Relaxed crystal structures

BiNi2BP2O10 (P21/m), relaxed in r2SCAN+U:
{"group": "P2_1/m", "cell": {"a": 5.052, "b": 11.262, "c": 6.335, "beta": 107.1}, "sites": [["Bi", "2e", 0.2489, 0.25, 0.0566], ["Ni", "4f", 0.1509, 0.6058, 0.6648], ["B", "2e", 0.4377, 0.25, 0.512], ["P", "4f", 0.2937, 0.5645, 0.2144], ["O", "2e", 0.1513, 0.25, 0.3639], ["O", "2e", 0.6258, 0.25, 0.3743], ["O", "4f", 0.0833, 0.5492, 0.3451], ["O", "4f", 0.1463, 0.6253, 0.9922], ["O", "4f", 0.4303, 0.0518, 0.1815], ["O", "4f", 0.4658, 0.1446, 0.6542]]}

Li6Ni9(PO4)8 (P-1), relaxed in r2SCAN+U:
{"group": "P-1", "cell": {"a": 8.674, "b": 8.52, "c": 8.816, "alpha": 110.48, "beta": 99.75, "gamma": 101.77}, "sites": [["Li", "2i", 0.1449, 0.3924, 0.0148], ["Li", "2i", 0.1884, 0.1932, 0.6542], ["Li", "2i", 0.4703, 0.7727, 0.7245], ["Ni", "1a", 0, 0, 0], ["Ni", "1e", 0.5, 0.5, 0], ["Ni", "1f", 0.5, 0, 0.5], ["Ni", "2i", 0.1784, 0.7984, 0.5441], ["Ni", "2i", 0.2081, 0.3734, 0.4333], ["Ni", "2i", 0.2922, 0.7933, 0.0553], ["P", "2i", 0.0959, 0.5278, 0.7167], ["P", "2i", 0.163, 0.9741, 0.286], ["P", "2i", 0.3429, 0.1078, 0.9087], ["P", "2i", 0.4515, 0.6157, 0.3406], ["O", "2i", 0.0602, 0.4219, 0.2663], ["O", "2i", 0.0528, 0.3348, 0.5868], ["O", "2i", 0.0697, 0.8085, 0.1238], ["O", "2i", 0.1082, 0.1241, 0.2571], ["O", "2i", 0.1334, 0.9683, 0.4487], ["O", "2i", 0.19, 0.5472, 0.8879], ["O", "2i", 0.223, -0.0087, 0.9639], ["O", "2i", 0.2118, 0.6289, 0.6439], ["O", "2i", 0.2882, 0.269, 0.9059], ["O", "2i", 0.3506, -0.0008, 0.7299], ["O", "2i", 0.3473, 0.9942, 0.2932], ["O", "2i", 0.3625, 0.3217, 0.602], ["O", "2i", 0.3843, 0.7521, 0.4615], ["O", "2i", 0.3895, 0.4313, 0.3318], ["O", "2i", 0.3926, 0.6183, 0.1648], ["O", "2i", 0.4872, 0.8198, 0.9661]]}

Li6Ni9(PO4)8 (P-1), relaxed in r2SCAN+U:
{"group": "P-1", "cell": {"a": 10.055, "b": 5.845, "c": 9.361, "alpha": 89.54, "beta": 90.01, "gamma": 89.7}, "sites": [["Ni", "1a", 0, 0, 0], ["Li", "1b", 0, 0, 0.5], ["Li", "1g", 0, 0.5, 0.5], ["Li", "2i", 0.5005, -0.0006, 0.2498], ["Li", "2i", 0.4992, 0.4995, 0.2497], ["Ni", "2i", 0.2749, 0.2501, 0.4911], ["Ni", "2i", 0.275, 0.2553, 0.9914], ["Ni", "2i", 0.7742, 0.2516, 0.2586], ["Ni", "2i", 0.7743, 0.2504, 0.7584], ["P", "2i", 0.0937, 0.2589, 0.2087], ["P", "2i", 0.0939, 0.2439, 0.7078], ["P", "2i", 0.5933, 0.2487, 0.0415], ["P", "2i", 0.5932, 0.2489, 0.5414], ["O", "2i", 0.0983, 0.252, 0.3714], ["O", "2i", 0.1012, 0.2333, 0.8704], ["O", "2i", 0.5982, 0.2497, 0.3788], ["O", "2i", 0.5983, 0.2497, 0.8789], ["O", "2i", 0.4505, 0.2495, 0.1013], ["O", "2i", 0.4505, 0.2494, 0.6013], ["O", "2i", 0.9503, 0.2465, 0.1506], ["O", "2i", 0.9508, 0.248, 0.6494], ["O", "2i", 0.1616, 0.0419, 0.1359], ["O", "2i", 0.1723, 0.4574, 0.1423], ["O", "2i", 0.1649, 0.038, 0.6337], ["O", "2i", 0.1653, 0.4551, 0.6408], ["O", "2i", 0.6652, 0.0397, 0.1124], ["O", "2i", 0.6641, 0.4566, 0.1122], ["O", "2i", 0.6649, 0.04, 0.6133], ["O", "2i", 0.6645, 0.4569, 0.6109]]}

Ni2FeO2(BO3) (Pbam), relaxed in r2SCAN+U:
{"group": "Pbam", "cell": {"a": 9.234, "b": 12.253, "c": 3.001}, "sites": [["Ni", "2a", 0, 0, 0], ["Ni", "2d", 0, 0.5, 0.5], ["Ni", "4g", -0.0004, 0.2827, 0], ["Fe", "4h", 0.2385, 0.8857, 0.5], ["B", "4h", 0.2264, 0.14, 0.5], ["O", "4g", 0.1063, 0.8558, 0], ["O", "4g", 0.1168, 0.4235, 0], ["O", "4h", 0.1247, 0.641, 0.5], ["O", "4h", 0.1513, 0.2376, 0.5], ["O", "4h", 0.1502, 0.0426, 0.5]]}

ZnNiW2O8 (P2/c), relaxed in r2SCAN+U:
{"group": "P2/c", "cell": {"a": 9.286, "b": 5.696, "c": 4.919, "beta": 90.27}, "sites": [["Ni", "2e", 0, 0.1582, 0.25], ["Zn", "2f", 0.5, 0.1783, 0.25], ["W", "4g", 0.2478, 0.6814, 0.2541], ["O", "4g", 0.1202, 0.1224, 0.5976], ["O", "4g", 0.6227, 0.1242, 0.5961], ["O", "4g", 0.1395, 0.3915, 0.0701], ["O", "4g", 0.6428, 0.3944, 0.062]]}

NiWO4 (P2/c), relaxed in r2SCANh:
{"group": "P2/c", "cell": {"a": 4.587, "b": 5.655, "c": 4.891, "beta": 89.84}, "sites": [["Ni", "2e", 0, 0.1582, 0.25], ["W", "2f", 0.5, 0.6807, 0.25], ["O", "4g", 0.2419, 0.1225, 0.5964], ["O", "4g", 0.2802, 0.3918, 0.0682]]}
